Relaxed structures from a DFT study of Hf on Ge's site at the coherent twin boundary on (111) in Ge (Fd-3m)

They can include metastable forms, forms that only their symmetry keeps from distorting, and reference structures, such as a clean host or a free molecule. Many lattices were held, and may come from another functional. Learned potentials proposed many of the starting structures, and made any amorphous part.

A periodic cell with the fault and a point defect at one site (239 Ge and 1 Hf atoms), relaxed in r2SCAN:
240
Lattice="12.0491 -6.9566 0 0 13.9131 0 0 0 32.8123" pbc="T T T"
Ge 10.018 -3.468 2.41
Ge 4.016 -0.003 2.443
Ge 8.029 0 2.442
Ge 12.047 -0.004 2.443
Ge 2.006 3.478 2.443
Ge 6.044 3.489 2.41
Ge 10.041 3.477 2.442
Ge 4.015 6.953 2.442
Ge 8.032 6.956 2.442
Ge 12.045 6.954 2.443
Ge 2.006 10.409 2.411
Ge 6.021 10.434 2.443
Ge 12.018 -4.622 3.225
Ge 4.045 2.334 3.224
Ge 2.007 12.718 3.225
Ge 6.024 -1.161 3.265
Ge 10.037 -1.159 3.259
Ge 8.034 2.319 3.259
Ge 12.048 2.315 3.26
Ge 2.007 5.796 3.265
Ge 6.026 5.798 3.259
Ge 10.039 5.795 3.265
Ge 4.016 9.271 3.259
Ge 8.029 9.275 3.26
Ge 11.941 -4.579 5.67
Ge 6.02 -1.161 5.722
Ge 10.019 -1.141 5.718
Ge 8.059 2.324 5.718
Ge 12.042 2.289 5.718
Ge 4.124 2.38 5.669
Ge 2.006 5.791 5.722
Ge 6.044 5.814 5.718
Ge 10.041 5.795 5.723
Ge 4.023 9.245 5.718
Ge 8.005 9.282 5.718
Ge 2.007 12.628 5.67
Ge 8.028 -2.318 6.545
Ge 12.02 -2.289 6.543
Ge 6.065 1.164 6.543
Ge 8.035 4.637 6.546
Ge 12.034 4.597 6.544
Ge 4.042 4.668 6.544
Ge 2.008 8.109 6.545
Ge 9.999 8.12 6.544
Ge 4.029 11.552 6.543
Hf 2.008 1.158 6.578
Ge 10.04 1.158 6.55
Ge 6.024 8.114 6.55
Ge 10.038 -5.794 9.026
Ge 8.031 -2.321 9.024
Ge 12.043 -2.322 9.026
Ge 6.026 1.163 9.026
Ge 10.04 1.157 9.028
Ge 4.021 4.634 9.026
Ge 8.033 4.636 9.025
Ge 2.007 8.113 9.024
Ge 6.023 8.114 9.028
Ge 0.003 11.587 9.026
Ge 4.013 11.588 9.026
Ge 2.007 1.157 9.17
Ge 6.022 -1.161 9.842
Ge 2.007 5.793 9.842
Ge 10.041 5.795 9.843
Ge 12.024 -4.627 9.894
Ge 10.037 -1.162 9.851
Ge 4.038 2.329 9.894
Ge 8.033 2.318 9.851
Ge 6.026 5.794 9.851
Ge -0.001 9.27 9.851
Ge 4.013 9.271 9.851
Ge 8.029 9.275 9.851
Ge 2.007 12.724 9.894
Ge 8.031 -4.636 12.308
Ge 12.031 -4.627 12.341
Ge 6.024 -1.16 12.301
Ge 10.039 -1.16 12.308
Ge 4.036 2.329 12.342
Ge 8.036 2.32 12.308
Ge 2.009 5.794 12.301
Ge 6.029 5.797 12.308
Ge 10.043 5.797 12.301
Ge 0.002 9.271 12.308
Ge 4.016 9.271 12.308
Ge 2.009 12.731 12.341
Ge 10.026 -3.471 13.146
Ge 4.019 -0.002 13.129
Ge 8.031 0 13.123
Ge 2.009 3.479 13.129
Ge 6.04 3.486 13.146
Ge 10.044 3.478 13.123
Ge 0 6.952 13.123
Ge 4.017 6.952 13.123
Ge 8.036 6.957 13.123
Ge 2.009 10.416 13.146
Ge 6.022 10.435 13.123
Ge -0.001 13.911 13.129
Ge 6.025 -3.477 15.582
Ge 10.034 -3.473 15.598
Ge 0 -0.001 15.586
Ge 4.02 -0.001 15.586
Ge 8.033 0.001 15.582
Ge 2.01 3.481 15.586
Ge 6.035 3.483 15.599
Ge 10.044 3.48 15.582
Ge 0.002 6.956 15.582
Ge 4.018 6.956 15.582
Ge 8.036 6.958 15.582
Ge 2.01 10.426 15.599
Ge 10.041 -5.796 16.404
Ge 4.018 -2.32 16.404
Ge 8.027 -2.315 16.409
Ge 2.009 1.159 16.399
Ge 6.027 1.16 16.404
Ge 10.042 1.16 16.398
Ge 0 4.639 16.404
Ge 4.019 4.639 16.404
Ge 8.041 4.642 16.409
Ge 2.009 8.108 16.409
Ge 6.026 8.116 16.399
Ge 0.001 11.593 16.404
Ge 10.042 -5.796 18.86
Ge 4.019 -2.318 18.861
Ge 8.031 -2.315 18.864
Ge 2.01 1.161 18.857
Ge 6.027 1.161 18.861
Ge 10.043 1.161 18.857
Ge 0.002 4.64 18.86
Ge 4.019 4.64 18.861
Ge 8.039 4.641 18.864
Ge 2.01 8.113 18.864
Ge 6.027 8.118 18.857
Ge 0.002 11.595 18.86
Ge 8.033 -4.636 19.676
Ge 2.01 -1.158 19.674
Ge 6.024 -1.157 19.68
Ge 10.042 -1.158 19.676
Ge 0.001 2.32 19.674
Ge 4.018 2.32 19.674
Ge 8.035 2.321 19.676
Ge 2.01 5.796 19.68
Ge 6.027 5.799 19.676
Ge 10.044 5.8 19.68
Ge 0.001 9.276 19.675
Ge 4.018 9.276 19.676
Ge 8.035 -4.635 22.13
Ge 2.011 -1.157 22.129
Ge 6.026 -1.156 22.133
Ge 10.043 -1.156 22.13
Ge 0.003 2.322 22.128
Ge 4.019 2.322 22.129
Ge 8.036 2.322 22.13
Ge 2.011 5.799 22.133
Ge 6.027 5.8 22.13
Ge 10.045 5.8 22.133
Ge 0.002 9.278 22.13
Ge 4.019 9.278 22.13
Ge 10.043 -3.476 22.95
Ge 2.01 10.437 22.95
Ge 6.026 -3.476 22.951
Ge 0.003 0.003 22.95
Ge 4.017 0.003 22.95
Ge 8.035 0.003 22.951
Ge 2.01 3.479 22.95
Ge 6.026 3.48 22.95
Ge 10.043 3.48 22.951
Ge 0.001 6.959 22.951
Ge 4.018 6.959 22.951
Ge 8.034 6.959 22.951
Ge 6.025 -3.476 25.427
Ge 10.042 -3.476 25.428
Ge 0.003 0.003 25.427
Ge 4.016 0.003 25.427
Ge 8.034 0.002 25.427
Ge 2.009 3.478 25.426
Ge 6.025 3.48 25.428
Ge 10.042 3.48 25.427
Ge 0.001 6.959 25.427
Ge 4.018 6.959 25.427
Ge 8.033 6.959 25.427
Ge 2.009 10.437 25.428
Ge 8.034 -4.635 26.248
Ge 2.01 -1.157 26.249
Ge 6.025 -1.156 26.244
Ge 10.043 -1.157 26.248
Ge 0.002 2.321 26.249
Ge 4.018 2.321 26.249
Ge 8.035 2.321 26.248
Ge 2.01 5.798 26.244
Ge 6.026 5.8 26.248
Ge 10.044 5.801 26.244
Ge 0.002 9.278 26.248
Ge 4.018 9.278 26.248
Ge 8.032 -4.637 28.702
Ge 2.008 -1.158 28.704
Ge 6.021 -1.157 28.696
Ge 10.04 -1.158 28.702
Ge 0 2.319 28.704
Ge 4.016 2.319 28.704
Ge 8.033 2.32 28.702
Ge 2.008 5.794 28.696
Ge 6.025 5.798 28.703
Ge 10.044 5.8 28.696
Ge 0 9.275 28.702
Ge 4.016 9.275 28.702
Ge 10.041 -5.796 29.518
Ge 4.017 -2.318 29.518
Ge 8.028 -2.315 29.511
Ge 2.008 1.161 29.523
Ge 6.025 1.16 29.518
Ge 10.041 1.16 29.52
Ge 0 4.639 29.518
Ge 4.016 4.639 29.518
Ge 8.038 4.642 29.511
Ge 2.008 8.111 29.511
Ge 6.024 8.117 29.52
Ge 0 11.595 29.518
Ge 10.039 -5.797 31.975
Ge 8.021 -2.314 31.965
Ge 12.047 -2.319 31.975
Ge 2.007 1.159 31.981
Ge 6.023 1.159 31.975
Ge 10.039 1.159 31.978
Ge 4.016 4.637 31.975
Ge 8.042 4.643 31.965
Ge 2.007 8.104 31.965
Ge 6.023 8.115 31.978
Ge -0.001 11.593 31.975
Ge 4.015 11.593 31.975
Ge 10.028 -3.472 32.773
Ge 4.016 -0.001 32.797
Ge 8.03 0.001 32.795
Ge 12.048 -0.002 32.796
Ge 2.007 3.479 32.797
Ge 6.036 3.485 32.773
Ge 10.042 3.478 32.795
Ge 4.016 6.954 32.795
Ge 8.033 6.958 32.795
Ge 12.047 6.956 32.797
Ge 2.007 10.421 32.773
Ge 6.022 10.435 32.796

A periodic cell with the fault and a point defect at one site (239 Ge and 1 Hf atoms), relaxed in r2SCAN:
240
Lattice="12.0491 -6.9566 0 0 13.9131 0 0 0 32.8123" pbc="T T T"
Ge 6.024 -3.477 2.443
Ge 10.042 -3.478 2.442
Ge -0.001 -0.001 2.446
Ge 4.017 -0.015 2.413
Ge 8.035 -0.001 2.446
Ge 1.996 3.487 2.413
Ge 6.038 3.486 2.413
Ge 10.041 3.479 2.442
Ge 0 6.955 2.443
Ge 4.017 6.959 2.446
Ge 8.034 6.955 2.442
Ge 2.009 10.435 2.442
Ge 4.018 2.32 3.168
Ge 8.034 -4.637 3.256
Ge 2.008 -1.16 3.261
Ge 6.027 -1.16 3.262
Ge 10.043 -1.16 3.265
Ge -0.001 2.319 3.261
Ge 8.036 2.319 3.262
Ge 2.009 5.8 3.262
Ge 6.026 5.8 3.262
Ge 10.041 5.796 3.265
Ge 0.001 9.276 3.256
Ge 4.017 9.278 3.265
Ge 8.034 -4.638 5.711
Ge 11.998 -4.642 5.721
Ge 6.056 -1.202 5.722
Ge 10.046 -1.162 5.723
Ge 8.085 2.315 5.723
Ge 1.987 5.846 5.722
Ge 6.048 5.845 5.723
Ge 10.038 5.795 5.722
Ge 0 9.276 5.711
Ge 4.017 9.282 5.723
Ge 1.979 12.712 5.722
Hf 4.017 2.32 5.787
Ge 4.018 -2.315 6.548
Ge 8.057 -2.344 6.547
Ge 10.075 1.151 6.546
Ge 0.004 4.637 6.548
Ge 8.033 4.638 6.549
Ge 12.027 4.613 6.547
Ge 6.035 8.15 6.546
Ge 10.009 8.108 6.547
Ge 1.999 8.151 6.547
Ge 1.872 1.081 6.592
Ge 6.161 1.081 6.593
Ge 4.017 4.796 6.593
Ge 4.017 -2.319 9.028
Ge 8.037 -2.323 9.026
Ge 10.048 1.159 9.025
Ge 0 4.639 9.028
Ge 8.035 4.639 9.029
Ge 12.047 4.634 9.026
Ge 2.007 8.122 9.026
Ge 6.028 8.122 9.026
Ge 10.036 8.116 9.026
Ge 1.975 1.141 9.053
Ge 6.06 1.141 9.054
Ge 4.017 4.679 9.054
Ge 4.017 2.32 9.816
Ge 8.033 -4.637 9.853
Ge 12.034 -4.631 9.864
Ge 6.027 -1.175 9.864
Ge 10.04 -1.159 9.85
Ge 8.048 2.325 9.865
Ge 1.995 5.808 9.864
Ge 6.037 5.808 9.865
Ge 10.042 5.797 9.851
Ge 0 9.276 9.853
Ge 4.017 9.275 9.85
Ge 2.006 12.738 9.864
Ge 8.034 -4.637 12.309
Ge 12.044 -4.633 12.316
Ge 6.026 -1.166 12.316
Ge 10.04 -1.158 12.307
Ge 4.017 2.32 12.284
Ge 8.04 2.323 12.316
Ge 2.003 5.802 12.316
Ge 6.032 5.801 12.316
Ge 10.044 5.799 12.307
Ge 0.001 9.276 12.309
Ge 4.017 9.274 12.307
Ge 2.009 12.747 12.316
Ge 10.037 -3.475 13.131
Ge 0.001 0.001 13.126
Ge 4.017 0.004 13.12
Ge 8.033 0.001 13.126
Ge 12.044 0.003 13.13
Ge 2.012 3.477 13.119
Ge 6.022 3.477 13.12
Ge 10.046 3.482 13.131
Ge 4.017 6.956 13.126
Ge 8.039 6.959 13.131
Ge 2.009 10.43 13.131
Ge 6.024 10.43 13.13
Ge 10.039 -3.477 15.587
Ge 0.001 0.001 15.583
Ge 4.017 0.001 15.578
Ge 8.033 0 15.583
Ge 12.047 0.001 15.586
Ge 2.009 3.478 15.578
Ge 6.024 3.478 15.579
Ge 10.044 3.48 15.587
Ge 4.017 6.957 15.583
Ge 8.036 6.958 15.587
Ge 2.009 10.432 15.587
Ge 6.025 10.432 15.586
Ge 10.043 -5.796 16.403
Ge 4.016 -2.318 16.399
Ge 8.03 -2.318 16.403
Ge 2.009 1.16 16.399
Ge 6.024 1.16 16.399
Ge 10.039 1.161 16.403
Ge 0 4.637 16.398
Ge 4.016 4.637 16.399
Ge 8.032 4.637 16.399
Ge 2.008 8.114 16.403
Ge 6.025 8.114 16.403
Ge 0.002 11.595 16.403
Ge 10.041 -5.797 18.859
Ge 4.016 -2.319 18.856
Ge 8.032 -2.319 18.859
Ge 2.008 1.16 18.856
Ge 6.024 1.159 18.857
Ge 10.04 1.16 18.859
Ge 0 4.637 18.856
Ge 4.016 4.637 18.857
Ge 8.032 4.637 18.856
Ge 2.008 8.115 18.86
Ge 6.024 8.115 18.859
Ge 0 11.594 18.859
Ge 8.032 -4.638 19.675
Ge 2.008 -1.159 19.674
Ge 6.023 -1.159 19.674
Ge 10.04 -1.16 19.674
Ge 0 2.319 19.674
Ge 4.015 2.318 19.674
Ge 8.031 2.319 19.674
Ge 2.007 5.795 19.674
Ge 6.024 5.795 19.674
Ge 10.04 5.797 19.674
Ge -0.001 9.275 19.675
Ge 4.015 9.275 19.674
Ge 8.032 -4.638 22.129
Ge 2.009 -1.16 22.128
Ge 6.023 -1.16 22.128
Ge 10.041 -1.16 22.128
Ge 0 2.319 22.128
Ge 4.016 2.319 22.129
Ge 8.032 2.319 22.128
Ge 2.007 5.796 22.128
Ge 6.025 5.796 22.128
Ge 10.04 5.797 22.128
Ge -0.001 9.275 22.129
Ge 4.016 9.275 22.128
Ge 10.039 -3.479 22.949
Ge -0.001 0 22.947
Ge 4.015 0 22.95
Ge 8.031 0 22.947
Ge 12.048 -0.001 22.95
Ge 2.007 3.477 22.95
Ge 10.04 3.478 22.949
Ge 4.015 6.955 22.947
Ge 8.032 6.956 22.949
Ge 2.007 10.434 22.949
Ge 6.023 10.434 22.95
Ge 6.023 3.477 22.95
Ge 10.039 -3.478 25.427
Ge 0.001 0 25.424
Ge 4.015 0 25.428
Ge 8.03 0 25.423
Ge 12.047 0 25.427
Ge 2.007 3.478 25.428
Ge 6.023 3.478 25.428
Ge 10.04 3.478 25.427
Ge 4.015 6.954 25.423
Ge 8.032 6.956 25.427
Ge 2.007 10.434 25.427
Ge 6.023 10.434 25.427
Ge 8.033 -4.638 26.248
Ge 2.008 -1.16 26.247
Ge 6.025 -1.16 26.247
Ge 10.038 -1.158 26.245
Ge -0.001 2.319 26.247
Ge 4.016 2.319 26.249
Ge 8.033 2.318 26.247
Ge 2.008 5.797 26.247
Ge 6.024 5.798 26.247
Ge 10.043 5.799 26.244
Ge 0 9.275 26.248
Ge 4.016 9.272 26.244
Ge 8.032 -4.638 28.703
Ge 2.008 -1.16 28.701
Ge 6.024 -1.16 28.701
Ge 10.035 -1.157 28.698
Ge -0.001 2.319 28.701
Ge 4.016 2.318 28.705
Ge 8.033 2.319 28.701
Ge 2.007 5.797 28.701
Ge 6.024 5.797 28.701
Ge 10.045 5.8 28.698
Ge -0.001 9.275 28.703
Ge 4.016 9.269 28.698
Ge 10.041 -5.796 29.52
Ge 8.032 -2.319 29.52
Ge 12.044 -2.316 29.509
Ge 2.007 1.159 29.52
Ge 6.026 1.159 29.519
Ge 10.04 1.16 29.52
Ge 4.016 4.639 29.519
Ge 8.038 4.641 29.509
Ge 2.008 8.115 29.52
Ge 6.025 8.115 29.52
Ge 0.001 11.594 29.52
Ge 4.017 11.588 29.509
Ge 10.042 -5.796 31.978
Ge 8.031 -2.318 31.978
Ge 12.038 -2.312 31.963
Ge 2.007 1.159 31.977
Ge 6.026 1.159 31.977
Ge 10.04 1.161 31.979
Ge 4.017 4.639 31.977
Ge 8.044 4.644 31.963
Ge 2.008 8.114 31.978
Ge 6.026 8.114 31.978
Ge 0.002 11.595 31.978
Ge 4.017 11.582 31.963
Ge 10.04 -3.476 32.795
Ge 0 0 32.799
Ge 4.017 -0.016 32.774
Ge 8.034 0 32.799
Ge 12.048 0.001 32.796
Ge 1.995 3.487 32.773
Ge 6.04 3.487 32.774
Ge 10.044 3.481 32.795
Ge 4.017 6.958 32.799
Ge 8.036 6.957 32.795
Ge 2.01 10.433 32.795
Ge 6.024 10.433 32.796

A periodic cell with the fault and a point defect at one site (239 Ge and 1 Hf atoms), relaxed in r2SCAN:
240
Lattice="12.0491 -6.9566 0 0 13.9131 0 0 0 32.8123" pbc="T T T"
Ge 10.015 -3.469 2.445
Ge 4.018 -0.135 2.393
Ge 0.001 0 2.447
Ge 8.031 0 2.447
Ge 12.029 0.021 2.445
Ge 1.893 3.545 2.394
Ge 6.142 3.546 2.394
Ge 10.069 3.487 2.444
Ge 4.017 6.954 2.447
Ge 8.054 6.976 2.444
Ge 2.003 10.407 2.445
Ge 6.033 10.405 2.445
Ge 8.034 -4.638 3.27
Ge 12.007 -4.632 3.264
Ge 6.042 -1.201 3.263
Ge 10.037 -1.157 3.268
Hf 4.018 2.318 3.263
Ge 8.077 2.325 3.263
Ge 1.981 5.832 3.263
Ge 6.052 5.832 3.264
Ge 10.045 5.799 3.269
Ge 0.001 9.276 3.27
Ge 4.017 9.27 3.268
Ge 1.992 12.713 3.264
Ge 8.034 -4.638 5.726
Ge 2.011 -1.161 5.726
Ge 6.023 -1.161 5.725
Ge 10.04 -1.158 5.726
Ge 0.001 2.32 5.726
Ge 8.033 2.32 5.726
Ge 2.007 5.795 5.726
Ge 6.026 5.796 5.726
Ge 10.043 5.798 5.726
Ge 0.001 9.275 5.726
Ge 4.017 9.272 5.726
Ge 4.016 2.318 5.862
Ge 10.044 -5.795 6.548
Ge 4.018 -2.321 6.549
Ge 8.032 -2.318 6.548
Ge 10.041 1.162 6.548
Ge 0 4.639 6.549
Ge 8.035 4.639 6.549
Ge 2.009 8.114 6.548
Ge 6.027 8.114 6.548
Ge 0.003 11.595 6.548
Ge 1.991 1.148 6.592
Ge 6.045 1.148 6.591
Ge 4.018 4.66 6.591
Ge 10.04 -5.797 9.028
Ge 4.017 -2.32 9.029
Ge 8.035 -2.32 9.028
Ge 10.044 1.159 9.028
Ge 0.001 4.638 9.029
Ge 8.034 4.638 9.029
Ge 2.008 8.117 9.028
Ge 6.026 8.118 9.028
Ge 0 11.592 9.028
Ge 1.994 1.15 9.062
Ge 6.04 1.151 9.062
Ge 4.017 4.654 9.062
Ge 10.041 -1.16 9.85
Ge 10.041 5.796 9.85
Ge 8.033 -4.638 9.851
Ge 12.039 -4.635 9.862
Ge 6.026 -1.17 9.862
Ge 4.016 2.318 9.85
Ge 8.042 2.322 9.862
Ge 2 5.803 9.862
Ge 6.032 5.803 9.862
Ge 0 9.275 9.851
Ge 4.016 9.274 9.85
Ge 2.007 12.742 9.862
Ge 8.034 -4.637 12.306
Ge 12.046 -4.635 12.315
Ge 6.025 -1.164 12.315
Ge 10.041 -1.159 12.306
Ge 4.018 2.319 12.305
Ge 8.038 2.322 12.315
Ge 2.005 5.799 12.315
Ge 6.03 5.8 12.315
Ge 10.043 5.798 12.306
Ge 0.001 9.276 12.306
Ge 4.018 9.275 12.306
Ge 2.01 12.749 12.315
Ge 10.038 -3.476 13.128
Ge 0.001 0 13.124
Ge 4.017 0 13.125
Ge 8.033 0 13.125
Ge 12.046 0.002 13.128
Ge 2.009 3.478 13.125
Ge 6.025 3.478 13.125
Ge 10.045 3.48 13.128
Ge 4.017 6.956 13.125
Ge 8.037 6.958 13.128
Ge 2.009 10.43 13.128
Ge 6.025 10.431 13.128
Ge 10.04 -3.477 15.584
Ge 0 0 15.582
Ge 4.017 0 15.582
Ge 8.033 0 15.582
Ge 2.009 3.478 15.582
Ge 6.025 3.478 15.582
Ge 10.043 3.479 15.584
Ge -0.001 6.958 15.585
Ge 4.017 6.957 15.582
Ge 8.035 6.958 15.584
Ge 2.009 10.433 15.584
Ge 6.025 10.433 15.585
Ge 10.042 -5.797 16.401
Ge 4.016 -2.319 16.399
Ge 8.032 -2.318 16.401
Ge 2.008 1.159 16.399
Ge 6.024 1.159 16.399
Ge 10.04 1.16 16.401
Ge 0 4.638 16.398
Ge 4.016 4.637 16.399
Ge 8.033 4.638 16.398
Ge 2.008 8.114 16.401
Ge 6.025 8.114 16.401
Ge 0.001 11.595 16.401
Ge 10.041 -5.796 18.857
Ge 4.016 -2.319 18.855
Ge 8.032 -2.318 18.858
Ge 2.008 1.16 18.855
Ge 6.024 1.16 18.856
Ge 10.04 1.16 18.858
Ge -0.001 4.638 18.855
Ge 4.016 4.638 18.855
Ge 8.033 4.639 18.855
Ge 2.008 8.116 18.858
Ge 6.024 8.116 18.858
Ge 0 11.595 18.858
Ge 8.032 -4.638 19.673
Ge 2.009 -1.159 19.672
Ge 6.023 -1.159 19.672
Ge 10.04 -1.159 19.673
Ge 0 2.32 19.672
Ge 4.016 2.319 19.671
Ge 8.031 2.32 19.672
Ge 2.007 5.796 19.672
Ge 6.024 5.796 19.672
Ge 10.04 5.797 19.673
Ge -0.001 9.275 19.673
Ge 4.016 9.275 19.673
Ge 8.032 -4.637 22.127
Ge 2.01 -1.159 22.126
Ge 6.023 -1.159 22.126
Ge 10.04 -1.158 22.127
Ge 0 2.321 22.126
Ge 4.016 2.32 22.126
Ge 8.032 2.321 22.126
Ge 2.007 5.797 22.126
Ge 6.025 5.797 22.126
Ge 10.041 5.798 22.127
Ge 0 9.276 22.127
Ge 4.016 9.276 22.127
Ge 6.024 -3.478 22.948
Ge 10.04 -3.478 22.947
Ge 0.001 0.001 22.943
Ge 4.015 0.001 22.947
Ge 8.03 0.002 22.943
Ge 2.008 3.478 22.947
Ge 6.023 3.478 22.948
Ge 10.04 3.479 22.947
Ge -0.001 6.957 22.948
Ge 4.015 6.955 22.943
Ge 8.032 6.957 22.947
Ge 2.007 10.435 22.947
Ge 6.024 -3.479 25.426
Ge 10.039 -3.478 25.425
Ge 0.003 0.002 25.419
Ge 4.016 0.001 25.425
Ge 8.028 0.002 25.418
Ge 12.047 0.001 25.425
Ge 2.008 3.478 25.425
Ge 6.024 3.479 25.425
Ge 10.041 3.479 25.425
Ge 4.015 6.953 25.418
Ge 8.033 6.957 25.425
Ge 2.007 10.434 25.425
Ge 8.033 -4.637 26.247
Ge 2.008 -1.159 26.244
Ge 6.025 -1.159 26.244
Ge 10.035 -1.156 26.239
Ge 0 2.32 26.244
Ge 4.016 2.32 26.247
Ge 8.033 2.319 26.244
Ge 2.008 5.798 26.244
Ge 6.024 5.799 26.244
Ge 10.046 5.801 26.238
Ge 0 9.276 26.247
Ge 4.016 9.27 26.239
Ge 8.032 -4.638 28.702
Ge 2.008 -1.16 28.698
Ge 6.024 -1.16 28.698
Ge 10.03 -1.154 28.69
Ge -0.001 2.319 28.698
Ge 4.016 2.318 28.703
Ge 8.033 2.319 28.698
Ge 2.007 5.797 28.698
Ge 6.025 5.797 28.698
Ge 10.051 5.803 28.69
Ge -0.001 9.275 28.702
Ge 4.016 9.263 28.69
Ge 10.042 -5.795 29.519
Ge 8.031 -2.318 29.519
Ge 12.038 -2.312 29.496
Ge 2.008 1.159 29.519
Ge 6.025 1.159 29.519
Ge 10.039 1.161 29.519
Ge 4.017 4.638 29.519
Ge 8.044 4.645 29.496
Ge 2.007 8.114 29.519
Ge 6.025 8.114 29.519
Ge 0.002 11.595 29.519
Ge 4.017 11.581 29.496
Ge 12.027 -2.306 31.946
Ge 8.054 4.65 31.946
Ge 4.016 11.568 31.946
Ge 10.042 -5.796 31.978
Ge 8.031 -2.319 31.978
Ge 2.006 1.158 31.978
Ge 6.026 1.157 31.978
Ge 10.04 1.161 31.978
Ge 4.016 4.639 31.978
Ge 2.007 8.114 31.978
Ge 6.025 8.114 31.978
Ge 0.002 11.594 31.978
Ge 10.039 -3.477 32.796
Ge 0 0 32.799
Ge 4.017 -0.035 32.76
Ge 8.034 0 32.799
Ge 12.047 0.002 32.796
Ge 1.979 3.495 32.76
Ge 6.054 3.495 32.76
Ge 10.044 3.48 32.796
Ge 4.017 6.957 32.799
Ge 8.036 6.958 32.796
Ge 2.008 10.432 32.796
Ge 6.026 10.432 32.796
